Relaxed surfaces of Y2Rh3Sn5 (Cmc21)

Miller indices refer to the conventional cell with roughly a = 4.4 Å, b = 26.1 Å, c = 7.1 Å. A slab's termination, or an adsorbate's site, needn't be the most stable one. Unless it was free, the lattice is the bulk crystal's, which may come from another functional.

A (112) slab (24 Rh, 40 Sn and 16 Y atoms), relaxed in r2SCAN+rVV10 with the first 31 atoms held:
80
Lattice="11.3573 0 0 1.7021 13.2098 0 0 0 25.9189" pbc="T T F"
Sn 7.966 10.612 11.148
Sn 4.952 11.915 11.07
Sn 2.564 7.736 11.183
Sn 8.928 1.189 11.333
Rh 11.243 7.264 11.331
Y 5.6 8.579 11.515
Sn 8.574 7.57 11.573
Sn 0.585 2.447 11.682
Sn 11.398 9.924 11.804
Rh 2.874 10.28 11.834
Sn 6.54 5.252 12.319
Rh 6.851 2.628 12.423
Sn 4.017 2.982 12.468
Y 9.577 4.358 12.467
Rh 3.862 5.683 12.563
Sn 1.193 5.333 12.735
Rh 6.696 11.613 13.184
Y 9.667 12.286 13.417
Rh 10.673 1.041 13.464
Y 2.286 0.335 13.55
Sn 1.548 11.622 13.837
Sn 10.517 7.443 13.95
Sn 4.562 10.319 13.915
Sn 5.524 0.896 14.1
Rh 7.839 6.97 14.098
Sn 5.169 7.276 14.34
Y 2.196 8.285 14.282
Sn 8.538 2.154 14.449
Sn 7.994 9.631 14.571
Rh 10.827 9.987 14.601
Sn 3.136 4.959 15.086
Rh 2.125 12.436 7.993
Sn 8.272 11.9 8.14
Y 5.099 12.99 8.118
Rh 6.097 1.284 8.209
Sn 11.468 10.77 8.245
Y 9.064 0.748 8.251
Sn 6.048 7.9 8.396
Sn 0.901 1.788 8.459
Sn 12.072 7.695 8.63
Sn 4.043 2.835 8.756
Rh 3.394 7.597 8.76
Y 9.091 8.844 8.911
Sn 3.377 10.21 9.052
Rh 6.169 10.49 9.096
Sn 9.929 5.615 9.364
Rh 10.174 2.963 9.712
Sn 7.358 3.32 9.68
Y 1.656 4.689 9.777
Rh 7.312 6.019 9.849
Sn 4.67 5.569 9.869
Rh 10.133 11.881 10.33
Rh 2.745 1.367 10.633
Y 1.759 12.622 10.627
Y 5.737 0.608 10.752
Rh 3.44 2.33 15.146
Sn 0.618 2.77 15.127
Y 6.168 4.04 15.228
Rh 11.834 5.461 15.301
Sn 9.173 5.053 15.442
Rh 3.261 11.323 15.999
Y 6.312 11.954 16.195
Y 10.311 0.117 16.324
Rh 7.252 0.737 16.263
Rh 4.227 6.634 16.787
Sn 6.884 7.141 16.811
Sn 12.4 10.122 16.824
Sn 9.512 11.346 16.801
Y 9.916 8.024 16.895
Sn 2.086 0.579 17.026
Sn 4.567 9.265 17.056
Rh 7.445 9.683 17.145
Sn 5.035 1.76 17.324
Sn 1.644 6.996 17.318
Rh 11.445 2.29 17.644
Sn 8.596 2.528 17.702
Y 2.502 3.735 17.758
Rh 8.12 5.071 17.812
Sn 10.813 4.911 18.068
Sn 5.526 4.718 18.331

A (010) slab (6 Rh, 10 Sn and 4 Y atoms), relaxed in r2SCAN+rVV10 with the first 7 atoms held:
20
Lattice="4.3968 0 0 0 7.1876 0 0 0 27.0677" pbc="T T F"
Y 2.198 3.612 11.434
Rh 0 1.608 12.128
Sn 0 6.039 12.05
Sn 2.198 0.925 13.338
Rh 2.198 5.446 13.596
Sn 0 3.658 13.953
Y 0 7.064 15.321
Sn 0 0.189 7.691
Rh 2.198 1.755 8.079
Sn 2.198 4.437 8.242
Rh 0 5.27 9.411
Sn 0 2.514 9.556
Y 2.198 0.065 10.157
Sn 2.198 4.987 16.198
Sn 2.198 1.879 16.259
Rh 0 3.417 16.644
Rh 2.198 7.019 17.983
Sn 0 5.537 18.599
Sn 0 1.317 18.651
Y 2.198 3.45 18.977

A (132) slab (24 Rh, 40 Sn and 16 Y atoms), relaxed in r2SCAN+rVV10 with the first 35 atoms held:
80
Lattice="11.3573 0 0 5.1064 13.7835 0 0 0 25.3347" pbc="T T F"
Sn 10.826 4.252 10.606
Sn 4.025 8.926 10.65
Y 3.416 0.235 10.752
Y 12.409 9.926 10.796
Sn 14.775 11.992 10.845
Y 5.028 5.601 10.881
Sn 13.349 6.506 10.916
Sn 11.76 13.284 11.03
Y 9.094 1.442 11.135
Rh 6.124 2.151 11.192
Rh 10.671 6.879 11.241
Sn 8.001 6.502 11.34
Sn 6.849 11.186 11.35
Rh 9.683 11.529 11.451
Sn 0.975 1.881 11.787
Sn 3.99 3.043 12.381
Rh 3.29 7.832 13.004
Sn 5.968 8.325 12.954
Rh 13.505 12.564 13.041
Rh 10.255 3.071 13.143
Sn 7.422 3.41 13.258
Sn 11.978 8.083 13.302
Y 9.004 9.083 13.448
Y 5.118 13.176 13.404
Y 12.981 4.758 13.533
Sn 11.37 11.149 13.497
Sn 9.945 5.663 13.568
Sn 8.356 12.441 13.682
Y 5.69 0.599 13.787
Rh 2.719 1.309 13.844
Rh 7.266 6.036 13.893
Sn 4.597 5.659 13.992
Sn 14.803 10.344 14.002
Rh 6.279 10.686 14.103
Sn 8.928 1.038 14.439
Sn 12.653 9.944 7.616
Sn 7.382 9.722 7.771
Rh 10.033 9.426 7.873
Sn 6.765 12.732 8.013
Sn 9.993 0.125 8.15
Rh 3.799 0.415 8.089
Sn 2.79 5.21 8.129
Sn 5.302 7.576 8.079
Rh 5.527 4.989 8.226
Y 4.366 10.712 8.243
Y 6.825 1.051 8.28
Y 8.364 6.695 8.397
Sn 11.423 7.232 8.534
Y 1.125 2.108 8.583
Rh 14.044 7.857 8.659
Sn 10.21 11.932 8.719
Rh 9.598 2.667 8.78
Rh 13.025 12.316 8.812
Sn 4.339 2.774 9.054
Sn 7.46 3.905 9.611
Sn 9.354 9.162 10.34
Rh 5.57 13.402 10.336
Rh 6.688 8.676 10.363
Rh 2.255 3.865 10.497
Sn 11.94 2.215 15.166
Rh 11.067 6.966 15.563
Rh 6.829 2.391 15.703
Sn 13.731 7.423 15.693
Rh 10.051 11.708 15.718
Sn 4.07 2.654 15.818
Y 5.403 8.241 15.963
Y 13.12 12.214 16.039
Y 9.422 3.909 16.058
Sn 8.492 7.164 16.144
Rh 3.653 5.212 16.339
Sn 7.863 10.331 16.307
Rh 10.64 0.293 16.364
Sn 6.331 4.941 16.443
Sn 11.369 9.468 16.364
Y 7.475 13.58 16.365
Rh 14.289 9.836 16.536
Sn 5.009 11.507 16.539
Sn 12.409 4.845 16.744
Sn 5.517 0.237 17.046
Sn 8.409 1.218 17.529

A (171) slab (24 Rh, 40 Sn and 16 Y atoms), relaxed in r2SCAN+rVV10 with the first 35 atoms held:
80
Lattice="8.4257 0 0 -0.3955 18.5712 0 0 0 25.3551" pbc="T T F"
Sn 1.954 9.678 10.747
Y 6.777 1.905 10.793
Y -0.004 15.023 10.751
Sn 3.214 15.889 10.756
Sn 1.212 3.195 10.913
Sn 1.913 6.288 10.967
Y 4.859 7.453 11.036
Sn 6.13 17.36 11.105
Y 3.061 12.802 11.183
Sn 1.183 18.113 11.222
Rh 0.205 11.725 11.28
Rh 7.876 5.21 11.403
Sn 6.901 9.795 11.499
Rh 5.565 14.927 11.828
Sn 3.832 1.974 11.959
Sn 5.425 4.681 12.399
Rh 1.369 1.539 13.037
Rh 2.332 7.945 12.985
Sn 3.985 10.145 12.97
Rh 1.56 15.875 12.956
Sn 8.085 7.026 13.4
Y 6.127 12.372 13.404
Sn 0.919 13.238 13.409
Y 4.087 17.825 13.446
Sn 7.344 0.544 13.566
Sn 8.045 3.637 13.62
Y 2.564 4.802 13.689
Y 0.767 10.15 13.836
Sn 3.835 14.709 13.758
Rh 6.336 9.074 13.933
Sn 7.314 15.461 13.875
Rh 5.582 2.559 14.057
Sn 4.606 7.144 14.152
Rh 3.27 12.276 14.481
Sn 1.142 17.894 14.612
Sn 0.132 15.299 7.632
Rh 6.829 13.258 7.861
Sn 3.33 5.74 8.037
Sn 4.236 12.412 8.02
Sn 5.512 18.461 7.99
Sn 3.666 9.524 8.12
Sn 0.446 1.37 8.219
Rh 6.462 2.48 8.202
Y 2.264 17.493 8.184
Y 0.543 4.533 8.388
Rh 5.284 7.441 8.445
Y 6.801 10.325 8.423
Y 5.41 15.411 8.605
Sn 3.805 2.109 8.725
Sn 0.808 12.355 8.67
Rh 2.499 14.412 8.69
Rh 1.848 7.777 8.854
Rh 7.879 17.55 9.147
Sn 5.997 4.855 9.214
Sn 7.766 7.405 9.461
Rh 3.638 4.212 10.435
Rh 4.609 10.665 10.417
Sn 6.29 12.808 10.382
Rh 3.805 18.48 10.35
Sn 3.178 2.082 15.166
Rh 0.099 5.27 15.6
Rh 7.659 13.292 15.598
Rh 7.049 17.511 15.629
Sn 1.83 7.322 15.745
Sn 5.994 4.359 16.016
Y 3.787 9.833 16.007
Y 1.77 15.162 15.982
Sn 6.904 10.677 16.141
Y 0.257 2.042 16.202
Sn 4.675 16.389 16.329
Sn 5.766 0.96 16.448
Rh 4.166 6.156 16.446
Y 6.956 7.505 16.363
Sn 4.982 13.078 16.446
Sn 1.403 12.064 16.485
Rh 2.964 18.37 16.456
Rh 0.847 9.553 16.611
Sn 2.227 4.455 17.041
Sn 7.257 15.305 17.238
Sn 0.627 17.815 17.6

A (010) slab (12 Rh, 20 Sn and 8 Y atoms), relaxed in r2SCAN+rVV10 with the first 16 atoms held:
40
Lattice="7.1876 0 0 0 8.7936 0 0 0 28.4363" pbc="T T F"
Y 0.018 2.198 11.537
Y 0.018 6.595 11.537
Y 3.612 2.198 12.803
Y 3.612 6.595 12.803
Sn 6.039 0 13.419
Sn 6.039 4.397 13.419
Rh 1.608 0 13.496
Rh 1.608 4.397 13.496
Sn 0.925 2.198 14.707
Sn 0.925 6.595 14.707
Rh 5.446 2.198 14.964
Rh 5.446 6.595 14.964
Sn 3.658 0 15.321
Sn 3.658 4.397 15.321
Y 7.064 0 16.69
Y 7.064 4.397 16.69
Y 2.963 0 8.045
Sn 0.025 0.001 9.093
Sn 0.204 4.395 9.052
Rh 1.696 2.139 9.401
Rh 1.692 6.653 9.398
Sn 4.446 2.304 9.477
Sn 4.443 6.488 9.478
Rh 5.247 4.397 10.815
Rh 5.151 8.791 10.779
Sn 2.487 4.397 10.899
Sn 2.43 8.792 11.001
Sn 1.849 2.198 17.619
Sn 5.007 2.199 17.567
Sn 4.926 6.595 17.598
Sn 1.943 6.596 17.682
Rh 3.41 0.037 17.989
Rh 3.41 4.36 17.991
Rh 7.002 2.197 19.321
Rh 7.017 6.594 19.271
Sn 1.346 4.456 19.912
Sn 5.466 4.494 19.897
Sn 1.348 8.73 19.918
Sn 5.468 8.695 19.896
Y 3.456 2.196 20.312

A (170) slab (24 Rh, 40 Sn and 16 Y atoms), relaxed in r2SCAN+rVV10:
80
Lattice="7.1876 0 0 0 20.233 0 0 0 26.3881" pbc="T T F"
Sn 2.344 4.114 7.904
Sn 4.494 1.733 8.198
Y 3.727 6.96 8.221
Rh 4.986 4.34 8.278
Rh 3.232 15.618 8.323
Rh 1.826 1.518 8.377
Y 3.225 19.095 8.54
Sn 3.709 10.296 8.728
Sn 4.898 13.583 8.663
Sn 1.727 13.553 8.759
Sn 5.468 16.823 8.799
Sn 0.941 8.433 9.132
Sn 1.091 16.88 9.117
Sn 0.143 19.885 9.322
Y 6.928 11.38 9.637
Rh 5.489 8.538 9.709
Y 0.065 2.95 9.839
Sn 6.296 5.968 9.825
Rh 1.759 5.969 9.939
Rh 6.861 14.834 10.201
Rh 5.294 0.863 10.644
Rh 3.313 12.14 10.636
Y 3.771 3.851 10.744
Sn 2.573 0.954 10.862
Y 3.395 15.675 11.073
Rh 1.948 18.502 11.141
Sn 4.704 18.597 11.221
Sn 3.745 7.136 11.41
Sn 1.83 10.173 11.622
Sn 4.853 10.195 11.683
Sn 5.393 13.339 11.842
Sn 1.299 13.4 11.898
Sn 0.178 16.528 12.229
Sn 1.033 4.984 12.271
Y 7.006 7.959 12.339
Rh 5.549 5.189 12.477
Sn 6.152 2.495 12.685
Y 0.158 19.874 12.729
Rh 1.721 2.546 12.815
Rh 6.934 11.403 12.916
Rh 3.34 8.83 13.472
Rh 5.315 17.687 13.573
Y 3.752 0.359 13.659
Sn 2.558 17.739 13.703
Rh 1.955 15.044 13.911
Y 3.412 12.274 14.049
Sn 4.627 15.249 14.117
Sn 3.772 3.705 14.159
Sn 4.893 6.833 14.49
Sn 1.799 6.894 14.546
Sn 1.259 10.038 14.705
Sn 5.424 10.06 14.766
Sn 0.151 13.097 14.978
Sn 1.11 1.636 15.167
Rh 5.542 1.731 15.248
Y 6.989 4.558 15.315
Sn 6.167 19.279 15.526
Y 0.177 16.382 15.644
Rh 1.7 19.37 15.744
Rh 6.907 8.093 15.752
Rh 3.267 5.399 16.187
Rh 5.353 14.264 16.449
Y 3.659 17.283 16.549
Sn 2.702 14.265 16.564
Rh 1.895 11.695 16.679
Y 3.334 8.853 16.751
Sn 3.736 0.348 17.067
Sn 4.685 3.353 17.271
Sn 4.534 11.8 17.256
Sn 1.874 3.41 17.589
Sn 5.32 6.68 17.629
Sn 1.304 6.65 17.725
Sn 0.115 9.937 17.66
Y 6.819 1.138 17.848
Rh 5.42 18.715 18.011
Rh 6.826 4.616 18.065
Rh 1.392 15.893 18.11
Y 0.133 13.273 18.167
Sn 0.9 18.5 18.19
Sn 5.938 16.119 18.484

A (021) slab (12 Rh, 20 Sn and 8 Y atoms), relaxed in r2SCAN+rVV10 with the first 13 atoms held:
40
Lattice="4.3968 0 0 -2.1984 14.9741 0 0 0 27.8139" pbc="T T F"
Rh 0 3.34 12.081
Sn 2.198 9.172 12.428
Y 2.198 5.631 12.672
Sn 2.198 2.269 13.343
Sn 2.198 13.193 13.827
Rh 0 14.582 13.845
Y 0 10.949 13.858
Sn 0 7.47 13.955
Sn 0 4.394 14.544
Rh 2.198 8.493 15.138
Y 0 1.178 15.27
Rh 2.198 3.66 15.724
Sn 2.198 11.039 16.099
Sn 0 4.055 7.855
Sn 0 1.123 8.374
Rh 2.198 5.014 8.983
Y 2.198 12.974 9.113
Rh 2.198 0.053 9.442
Sn 2.198 7.633 9.648
Sn 0 10.5 10.189
Sn 2.198 2.75 10.278
Sn 0 5.497 10.481
Rh 0 8.042 11.36
Sn 0 13.284 11.439
Y 0 0.546 11.609
Rh 2.198 11.714 11.61
Sn 0 13.868 16.486
Sn 0 8.823 16.633
Sn 2.198 6.26 16.667
Sn 2.198 1.809 17.627
Rh 0 11.386 17.585
Rh 0 0.06 17.923
Y 0 4.116 17.953
Rh 0 6.901 18.489
Y 2.198 8.856 18.741
Sn 2.198 12.279 18.862
Y 0 14.358 19.629
Sn 2.198 5.825 19.724
Rh 2.198 3.159 19.896
Sn 0 1.738 20.186

A (152) slab (30 Rh, 50 Sn and 20 Y atoms), relaxed in r2SCAN+rVV10 with the first 37 atoms held:
100
Lattice="11.3573 0 0 -2.8466 14.8645 0 0 0 27.9704" pbc="T T F"
Rh 7.254 2.803 11.702
Sn 2.845 7.115 11.813
Sn 5.12 1.33 11.898
Y 10.224 3.341 12.168
Sn 8.552 0.447 12.251
Sn 2.105 2.568 12.311
Rh 0.028 0.766 12.412
Rh 9.111 7.007 12.568
Sn 6.277 7.319 12.742
Y 4.546 4.459 12.761
Rh 1.575 5.147 12.943
Y 0.479 8.597 13.253
Rh 2.145 11.716 13.281
Sn 4.824 12.21 13.319
Sn 8.8 9.481 13.448
Sn 7.784 4.775 13.48
Sn -0.524 11.91 13.619
Rh 6.122 9.79 13.835
Sn 3.453 9.402 13.865
Y 7.86 12.868 13.941
Rh 3.849 1.501 14.161
Sn -0.559 5.813 14.272
Sn 1.715 0.028 14.357
Y 6.82 2.038 14.627
Sn 2.301 14.009 14.71
Sn 10.058 1.266 14.77
Rh 5.134 14.328 14.871
Rh 5.706 5.705 15.027
Y 1.141 3.157 15.22
Sn 2.873 6.017 15.201
Rh 9.528 3.845 15.402
Y 8.432 7.295 15.712
Rh -1.259 10.414 15.74
Sn 1.419 10.908 15.778
Sn 4.38 3.473 15.939
Sn 5.396 8.179 15.907
Sn 7.429 10.608 16.078
Rh 4.435 9.755 8.133
Sn 1.699 10.007 8.134
Sn 4.1 12.371 8.348
Sn 0.105 14.817 8.368
Rh -2.515 14.245 8.513
Sn 6.189 14.54 8.463
Sn 3.256 7.403 8.643
Y 7.127 11.45 8.598
Sn -1.114 11.99 8.788
Rh 1.515 12.575 9.041
Y 6.014 0.545 9.113
Sn 6.397 8.322 9.195
Sn 8.419 2.596 9.287
Rh 10.58 3.999 9.598
Sn 5.435 3.816 9.7
Sn 0.568 1.677 9.797
Y 2.256 4.635 9.803
Rh 3.412 2.046 9.969
Rh 1.068 8.301 10.149
Y 7.965 5.637 10.333
Sn 9.634 8.692 10.349
Rh 5.058 6.423 10.475
Y 3.95 9.963 10.744
Rh 5.532 13.007 10.818
Sn 8.172 13.525 10.892
Sn -0.195 6.127 10.983
Sn 0.815 10.817 10.985
Sn 2.898 13.211 11.218
Rh -1.845 11.173 11.41
Sn 6.866 10.67 11.461
Y -0.144 14.149 11.471
Sn 0.081 8.116 16.252
Rh 2.749 8.519 16.298
Y 4.419 11.507 16.442
Rh 0.468 0.201 16.655
Sn 6.825 13.594 16.79
Sn 7.41 4.52 16.886
Y 3.4 0.673 17.141
Sn -1.034 12.678 17.104
Sn 3.847 14.762 17.193
Rh 1.809 12.982 17.354
Rh 2.313 4.548 17.458
Sn -0.487 4.845 17.544
Y 9.131 1.864 17.687
Rh 6.075 2.424 17.813
Y 4.918 6.028 18.04
Rh 6.548 9.105 18.108
Sn 9.214 9.531 18.279
Sn 0.929 2.318 18.459
Rh -0.845 7.266 18.503
Sn 1.814 6.944 18.566
Y 0.904 10.214 18.712
Sn 3.979 9.17 18.759
Sn 7.915 6.819 18.897
Rh 5.492 13.655 18.992
Sn 3.867 3.265 19.182
Sn 6.864 11.432 19.331
Y 8.625 14.235 19.393
Rh -1.72 11.774 19.537
Sn 3.321 12.258 19.543
Rh 2.838 0.934 19.847
Y 5.592 0.612 19.897
Sn 0.469 13.204 19.91

A (041) slab (18 Rh, 30 Sn and 12 Y atoms), relaxed in r2SCAN+rVV10 with the first 28 atoms held:
60
Lattice="4.3968 0 0 -2.1984 19.4733 0 0 0 30.5329" pbc="T T F"
Rh 0 3.848 11.996
Sn 2.198 2.527 12.429
Sn 0 17.743 12.408
Rh 0 8.29 12.462
Sn 0 11.035 12.499
Y 2.198 5.795 12.836
Y 0 0.415 13.186
Y 0 14.472 13.785
Rh 2.198 12.114 13.968
Y 2.198 9.302 14.326
Sn 2.198 16.628 14.404
Sn 0 4.13 14.727
Sn 0 7.171 14.929
Rh 0 17.978 15.192
Sn 2.198 1.225 15.277
Sn 0 11.509 15.509
Rh 2.198 5.691 15.669
Sn 2.198 13.908 15.957
Rh 0 2.131 16.551
Sn 2.198 18.81 16.567
Rh 0 9.153 16.845
Sn 2.198 3.576 17.256
Sn 2.198 7.833 17.278
Rh 0 13.596 17.311
Sn 0 16.341 17.347
Y 2.198 11.101 17.685
Y 0 5.721 18.034
Y 2.198 0.305 18.634
Sn 0 6.313 7.732
Rh 2.198 6.835 9.127
Y 0 9.282 9.139
Sn 2.199 11.519 9.379
Y 2.197 4.088 9.575
Sn -0.002 1.872 10.007
Sn 2.198 18.374 10.102
Sn 0 15.271 10.327
Rh 0 12.572 10.393
Sn 0 6.213 10.691
Rh 2.197 0.429 10.776
Sn 2.198 8.67 11.141
Sn 2.199 13.504 11.694
Rh 2.198 16.279 11.772
Rh 2.199 17.49 18.849
Y 2.199 14.629 19.184
Sn 0.001 2.469 19.376
Sn 0.001 9.448 19.524
Sn 0.001 12.517 19.743
Rh 2.199 3.877 19.901
Sn 2.199 6.516 20.101
Sn 0.001 16.807 20.252
Rh 2.199 11.048 20.517
Sn 2.199 19.251 21.009
Rh 0.001 7.487 21.245
Sn 0 4.734 21.41
Rh 0.001 14.512 21.613
Sn 2.199 8.684 22.137
Rh 0.001 18.454 22.204
Sn 2.199 13.188 22.294
Y 0.001 10.874 22.417
Y 2.199 16.4 22.407

A (132) slab (24 Rh, 40 Sn and 16 Y atoms), relaxed in r2SCAN+rVV10 with the first 38 atoms held:
80
Lattice="11.3573 0 0 5.1064 13.7835 0 0 0 25.3136" pbc="T T F"
Rh 13.503 10.36 10.925
Sn 4.824 10.852 10.875
Rh 7.254 1.308 10.962
Rh 9.111 5.599 11.064
Sn 6.277 5.937 11.179
Sn 10.833 10.611 11.223
Y 10.224 1.92 11.325
Y 7.86 11.611 11.369
Sn 10.226 13.677 11.418
Y 11.836 7.286 11.454
Sn 8.8 8.191 11.489
Sn 2.105 1.185 11.603
Y 4.546 3.127 11.708
Rh 1.575 3.836 11.765
Rh 6.122 8.564 11.814
Sn 3.453 8.187 11.913
Sn 13.658 12.871 11.923
Rh 5.134 13.214 12.024
Sn 7.784 3.566 12.36
Sn 10.798 4.728 12.954
Sn 12.777 10.01 13.527
Rh 3.849 0.465 13.614
Rh 10.098 9.517 13.577
Rh 5.706 4.757 13.716
Sn 2.873 5.095 13.831
Sn 7.429 9.769 13.875
Y 6.82 1.078 13.977
Y 4.456 10.769 14.021
Y 8.432 6.443 14.106
Sn 5.396 7.348 14.141
Sn 6.822 12.834 14.07
Sn 10.058 0.343 14.255
Y 1.141 2.284 14.36
Rh 9.528 2.994 14.417
Rh 14.075 7.721 14.466
Sn 11.406 7.344 14.565
Sn 10.254 12.029 14.574
Rh 13.087 12.371 14.676
Sn 6.45 6.28 7.928
Sn 8.189 11.643 8.163
Sn 14.274 11.375 8.31
Rh 5.568 11.129 8.443
Sn 8.519 0.592 8.671
Rh 10.612 2.103 8.661
Sn 9.471 6.869 8.65
Sn 12.186 9.308 8.666
Sn 5.437 1.883 8.78
Y 2.281 2.734 8.819
Rh 12.217 6.733 8.801
Y 11.22 12.421 8.829
Y 3.909 8.246 8.939
Y 7.995 3.743 9.156
Rh 5.044 4.521 9.194
Sn 6.93 9.001 9.166
Rh 9.55 9.515 9.209
Sn 5.692 13.629 9.286
Rh 3.385 0.225 9.396
Sn 11.154 4.462 9.618
Sn 2.837 5.56 10.12
Sn 4.374 2.743 15.042
Sn 7.394 3.941 15.709
Rh 6.518 8.65 16.141
Rh 2.296 3.867 16.312
Sn 9.189 9.087 16.26
Rh 5.474 13.385 16.301
Sn 10.823 4.306 16.434
Y 12.228 9.858 16.533
Y 3.46 0.229 16.6
Y 4.823 5.555 16.551
Rh 6.237 1.829 16.738
Sn 3.935 8.812 16.725
Y 9.047 1.438 16.909
Rh 10.47 6.872 16.903
Sn 6.824 11.176 16.903
Sn 14.655 11.979 16.891
Sn 13.151 6.5 17.006
Rh 9.612 11.524 17.098
Sn 11.77 13.053 17.142
Sn 7.843 6.522 17.324
Sn 0.83 1.93 17.559

A (111) slab (18 Rh, 30 Sn and 12 Y atoms), relaxed in r2SCAN+rVV10 with the first 20 atoms held:
60
Lattice="8.4257 0 0 1.1472 13.2695 0 0 0 25.9959" pbc="T T F"
Rh 2.518 1.46 11.363
Sn 4.38 12.118 11.432
Y 5.254 8.804 11.499
Rh 6.94 2.895 11.697
Sn 6.522 5.503 11.811
Sn 2.309 7.83 12.143
Y 1.163 12.642 12.122
Sn 4.268 3.115 12.68
Rh 2.727 10.367 12.764
Rh 6.731 11.838 12.845
Rh 4.059 5.802 12.935
Sn 0.789 2.443 13.038
Rh 8.271 7.229 13.138
Sn 6.299 1.056 13.641
Sn 8.481 9.88 13.646
Sn 1.608 5.323 13.955
Y 3.081 0.36 14.157
Sn 5.002 10.425 14.178
Sn 5.821 7.404 14.252
Y 7.173 4.219 14.633
Sn 6.6 12.189 7.688
Rh 4.931 1.497 8.044
Sn 0.743 6.446 8.028
Y 7.791 9.33 7.975
Sn 4.881 8.074 8.29
Rh 0.475 3.924 8.523
Y 3.605 13.187 8.557
Sn 6.318 3.625 9.043
Sn 2.994 3.005 9.059
Rh 8.896 12.454 9.137
Rh 4.817 10.596 9.176
Rh 6.63 6.257 9.25
Rh 2.418 7.949 9.491
Sn 0.152 1.606 9.867
Sn 2.174 10.52 9.875
Sn 4.011 5.806 10.087
Y 5.369 0.856 10.507
Sn 7.235 10.941 10.476
Sn 8.225 7.926 10.584
Y 1.178 4.777 10.914
Sn 2.109 11.55 15.099
Rh 0.18 0.932 15.209
Y 2.935 8.27 15.166
Rh 4.686 2.41 15.359
Sn 4.182 5.044 15.42
Y 7.284 12.102 15.811
Sn 8.445 7.278 16.008
Sn 1.992 2.645 16.246
Rh 8.828 9.879 16.361
Rh 1.701 5.22 16.63
Rh 4.411 11.371 16.613
Rh 5.886 6.637 16.777
Sn 6.842 1.854 16.991
Sn 6.098 9.289 17.06
Sn 4.046 0.616 17.494
Y 2.178 13.033 17.663
Sn 7.719 4.876 17.8
Sn 2.567 9.86 17.927
Y 4.562 3.762 18.024
Sn 3.449 6.833 17.997

A (151) slab (24 Rh, 40 Sn and 16 Y atoms), relaxed in r2SCAN+rVV10 with the first 28 atoms held:
80
Lattice="8.4257 0 0 -2.6898 16.1396 0 0 0 27.6892" pbc="T T F"
Sn 0.167 2.454 12.2
Y 5.375 1.599 12.337
Sn 3.083 3.963 12.302
Sn 6.562 4.724 12.294
Sn 0.543 15.471 12.275
Sn 0.39 7.245 12.62
Sn 1.984 9.988 12.61
Rh -1.11 13.304 12.651
Y 5.751 15.619 13.128
Sn 4.644 12.465 13.211
Rh 2.518 1.682 13.415
Rh 2.894 14.573 13.4
Rh 6.353 6.993 13.756
Y -0.877 10.319 13.862
Sn 1.165 12.705 13.934
Sn 4.603 9.158 13.986
Rh 6.94 2.802 14.372
Sn 3.902 6.098 14.441
Y 1.041 4.806 14.535
Rh 2.14 8.167 14.593
Sn 6.299 0.275 15.252
Sn 4.268 2.545 15.346
Sn -1.751 13.292 15.327
Sn 0.789 1.784 15.355
Y 0.391 15.56 15.39
Sn 6.522 5.066 15.673
Sn -0.311 7.809 15.662
Rh 5.022 11.125 15.704
Sn 0.428 14.077 7.929
Sn -0.165 10.225 8.157
Rh 1.809 11.887 8.218
Rh -1.531 12.419 8.635
Rh 3.013 7.14 8.735
Y 5.441 9.227 8.732
Sn 2.5 4.544 9.029
Sn 5.432 6.058 8.972
Sn 5.593 1.511 9.16
Sn 4.298 12.318 9.202
Y 7.699 3.73 9.369
Sn 0.386 6.879 9.422
Sn 2.505 9.61 9.503
Rh 1.279 15.667 9.754
Y 2.337 1.631 10.116
Sn -1.585 14.635 10.166
Rh 7.917 0.733 10.334
Rh 4.844 3.886 10.33
Rh 0.136 9.203 10.793
Y 1.385 12.512 10.77
Sn 3.576 14.864 10.835
Sn -1.593 11.312 10.969
Rh 0.78 4.951 11.374
Y 3.34 7.013 11.376
Sn 6.169 8.225 11.434
Rh 4.374 10.373 11.47
Sn 2.448 10.26 16.251
Y 3.431 13.395 16.286
Rh 0.618 12.411 16.483
Rh -2.542 15.622 16.498
Rh 4.045 4.813 16.77
Sn 2.29 6.913 16.889
Y 5.263 8.067 16.942
Sn -1.14 10.547 16.957
Rh 4.578 0.84 17.477
Y 7.065 2.635 17.487
Sn 1.593 3.855 17.595
Rh -0.12 5.909 17.577
Sn 1.896 0.628 18.256
Y -1.999 13.513 18.379
Sn 1.135 14.383 18.378
Sn 4.023 15.799 18.507
Rh 2.845 8.829 18.616
Sn 4.518 10.931 18.631
Sn 5.969 5.491 18.796
Sn 4.107 2.988 19.026
Y 1.241 11.199 19.044
Rh 3.513 13.305 19.033
Sn 0.241 8.012 19.167
Rh -1.564 9.841 19.35
Y 2.988 5.968 19.627
Sn 4.984 8.239 20.294
